Relaxed structures: P63/mmc VP(10-10) on Fm-3m Cu(111)

4 cells of VP(10-10) on 15 of Cu(111), with [2-423] along [3-41]; the film is strained by +4.5% and +1.8% in the plane and −2.3% along its normal. The learned potential PET-MAD placed the film on the substrate, for up to three pairs of terminations. DFT then relaxed up to 6 Å on each side of the interface, with the rest of the substrate held and the rest of the film rigid, and the same atoms of each slab alone.

The interface (90 Cu, 40 P and 40 V atoms), relaxed in r2SCAN+rVV10:
170
Lattice="-2.5239 8.7432 0 -8.8338 -2.1858 0 0 0 38.4" pbc="T T F"
Cu -7.571 -1.462 7.196
Cu -8.833 0.724 7.196
Cu -6.309 0.724 7.196
Cu -3.785 0.724 7.196
Cu -1.261 0.724 7.196
Cu -10.095 2.909 7.196
Cu -7.571 2.909 7.196
Cu -5.047 2.909 7.196
Cu -2.523 2.909 7.196
Cu -8.833 5.095 7.196
Cu -6.309 5.095 7.196
Cu -3.785 5.095 7.196
Cu -7.571 7.281 7.196
Cu -5.047 7.281 7.196
Cu -2.523 7.281 7.196
Cu -8.834 -0.734 9.223
Cu -6.31 -0.734 9.223
Cu -3.786 -0.734 9.223
Cu -7.572 1.452 9.223
Cu -5.048 1.452 9.223
Cu -2.524 1.452 9.223
Cu -8.834 3.638 9.223
Cu -6.31 3.638 9.223
Cu -3.786 3.638 9.223
Cu -1.262 3.638 9.223
Cu -10.096 5.823 9.223
Cu -7.572 5.824 9.223
Cu -5.048 5.824 9.223
Cu -2.524 5.824 9.223
Cu -3.786 8.009 9.223
Cu -8.829 -2.184 11.256
Cu -7.567 0.002 11.256
Cu -5.043 0.002 11.256
Cu -2.519 0.002 11.256
Cu -8.829 2.188 11.256
Cu -6.305 2.188 11.256
Cu -3.781 2.188 11.256
Cu -1.257 2.188 11.256
Cu -10.091 4.374 11.256
Cu -7.567 4.374 11.256
Cu -5.043 4.374 11.256
Cu -2.519 4.374 11.256
Cu -8.829 6.559 11.256
Cu -6.305 6.559 11.256
Cu -3.781 6.559 11.256
Cu -7.539 -1.445 13.31
Cu -8.84 0.739 13.264
Cu -6.298 0.702 13.31
Cu -3.767 0.695 13.287
Cu -1.247 0.714 13.285
Cu -10.088 2.929 13.292
Cu -7.546 2.918 13.285
Cu -5.027 2.901 13.299
Cu -2.527 2.91 13.292
Cu -8.789 5.109 13.287
Cu -6.285 5.103 13.333
Cu -3.775 5.1 13.317
Cu -5.033 7.272 13.333
Cu -2.497 7.284 13.299
Cu -7.566 7.289 13.382
Cu -8.821 -0.687 15.272
Cu -7.594 1.436 15.273
Cu -5.012 1.396 15.297
Cu -2.498 1.43 15.302
Cu -8.79 3.644 15.302
Cu -1.297 3.671 15.296
Cu -10.018 5.838 15.296
Cu -3.746 -0.757 15.423
Cu -6.266 3.602 15.357
Cu -3.773 3.659 15.361
Cu -7.52 5.819 15.423
Cu -5.014 5.818 15.422
Cu -2.525 5.821 15.362
Cu -3.722 8.01 15.357
Cu -6.344 -0.702 15.587
Cu -8.606 -1.998 17.253
Cu -6.352 1.91 17.255
Cu -8.859 2.128 17.291
Cu -3.769 2.224 17.278
Cu -1.22 2.248 17.291
Cu -10.109 4.348 17.278
Cu -2.352 0.007 17.421
Cu -7.483 4.231 17.422
Cu -4.905 -0.091 17.527
Cu -5.004 4.352 17.511
Cu -8.674 6.492 17.527
Cu -6.201 6.505 17.529
Cu -3.736 6.546 17.513
Cu -2.526 4.382 17.566
Cu -7.581 0.014 18.16
P -3.392 1.123 19.15
P -6.046 3.037 19.111
P -8.968 4.585 19.15
P -3.118 8.109 19.113
V -1.145 1.618 19.789
V -8.272 2.39 19.787
V -5.573 0.77 19.915
V -3.869 3.361 19.92
V -6.795 5.124 19.912
V -2.31 6.063 19.921
V -9.751 6.649 19.917
V -5.299 7.715 19.914
P -7.788 0.139 20.591
P -1.648 3.88 20.579
P -7.529 7.275 20.65
P -4.55 5.555 20.661
P -1.923 0.355 21.625
P -7.566 3.695 21.625
P -4.73 2.049 21.66
P -10.437 5.279 21.66
V -8.54 -1.249 22.431
V -6.962 1.485 22.431
V -2.507 2.569 22.448
V -9.776 3.094 22.447
V -4.136 -0.164 22.472
V -5.362 4.231 22.477
V -8.224 5.871 22.473
V -3.809 6.92 22.477
P -6.343 -0.695 23.303
P -9.152 0.927 23.294
P -3.144 4.744 23.308
P -6.018 6.403 23.312
P -3.325 1.205 24.239
P -6.164 2.844 24.239
P -9.003 4.483 24.239
P -3.009 8.309 24.239
V -5.534 0.658 25.095
V -1.117 1.752 25.093
V -8.373 2.298 25.095
V -3.956 3.392 25.093
V -6.795 5.031 25.093
V -2.379 6.123 25.095
V -9.635 6.67 25.093
V -5.218 7.762 25.095
P -7.742 0.111 25.948
P -1.748 3.936 25.948
P -4.587 5.576 25.948
P -7.427 7.215 25.948
P -1.903 0.385 26.882
P -4.743 2.024 26.882
P -7.582 3.664 26.882
P -10.422 5.303 26.882
V -8.545 -1.281 27.725
V -4.098 -0.135 27.725
V -6.937 1.504 27.725
V -2.551 2.545 27.725
V -9.777 3.143 27.725
V -5.39 4.184 27.725
V -8.23 5.823 27.725
V -3.782 6.968 27.725
P -6.319 -0.71 28.5
P -9.159 0.93 28.5
P -3.164 4.755 28.5
P -6.004 6.394 28.5
P -3.322 1.205 29.658
P -6.162 2.844 29.658
P -9.001 4.483 29.658
P -3.007 8.309 29.658
V -5.592 0.55 30.251
V -1.053 1.857 30.252
V -8.431 2.19 30.251
V -3.892 3.497 30.252
V -6.732 5.136 30.252
V -2.437 6.015 30.251
V -9.571 6.775 30.252
V -5.277 7.654 30.251
P -7.741 0.113 31.248
P -1.747 3.938 31.248
P -4.586 5.577 31.248
P -7.426 7.217 31.248

The strained slab of P63/mmc VP(10-10) alone (40 P and 40 V atoms), relaxed in r2SCAN+rVV10:
80
Lattice="-2.5239 8.7432 0 -8.8338 -2.1858 0 0 0 25.6" pbc="T T F"
P -3.315 1.203 6.708
P -6.155 2.842 6.708
P -8.994 4.482 6.708
P -3 8.307 6.708
V -5.478 0.735 7.641
V -1.152 1.671 7.642
V -8.318 2.374 7.641
V -3.991 3.31 7.642
V -6.831 4.95 7.642
V -2.323 6.199 7.641
V -9.67 6.589 7.642
V -5.163 7.839 7.641
P -7.732 0.11 8.272
P -1.738 3.935 8.272
P -4.577 5.574 8.272
P -7.417 7.214 8.272
P -1.896 0.383 9.366
P -4.735 2.023 9.366
P -7.575 3.662 9.366
P -10.414 5.301 9.366
V -8.509 -1.234 10.174
V -4.117 -0.185 10.174
V -6.956 1.455 10.174
V -2.514 2.591 10.174
V -9.796 3.094 10.174
V -5.354 4.23 10.174
V -8.193 5.869 10.174
V -3.801 6.919 10.174
P -6.313 -0.709 11.005
P -9.152 0.93 11.005
P -3.158 4.755 11.005
P -5.997 6.394 11.005
P -3.315 1.203 11.945
P -6.155 2.842 11.945
P -8.994 4.481 11.945
P -3 8.307 11.945
V -5.525 0.656 12.8
V -1.107 1.75 12.799
V -8.364 2.296 12.8
V -3.947 3.39 12.799
V -6.786 5.029 12.799
V -2.37 6.121 12.8
V -9.626 6.668 12.799
V -5.209 7.76 12.8
P -7.733 0.109 13.655
P -1.739 3.934 13.655
P -4.578 5.574 13.655
P -7.418 7.213 13.655
P -1.894 0.383 14.588
P -4.734 2.022 14.588
P -7.573 3.662 14.588
P -10.413 5.301 14.588
V -8.536 -1.283 15.431
V -4.089 -0.137 15.431
V -6.928 1.502 15.431
V -2.542 2.543 15.431
V -9.768 3.141 15.431
V -5.381 4.182 15.431
V -8.221 5.821 15.431
V -3.773 6.966 15.431
P -6.31 -0.712 16.206
P -9.15 0.928 16.206
P -3.155 4.753 16.206
P -5.995 6.392 16.206
P -3.313 1.203 17.364
P -6.152 2.842 17.364
P -8.992 4.481 17.364
P -2.998 8.306 17.364
V -5.583 0.548 17.957
V -1.044 1.855 17.958
V -8.422 2.188 17.957
V -3.883 3.495 17.958
V -6.722 5.134 17.958
V -2.428 6.013 17.957
V -9.562 6.774 17.958
V -5.267 7.652 17.957
P -7.732 0.111 18.955
P -1.738 3.936 18.955
P -4.577 5.575 18.955
P -7.417 7.215 18.955
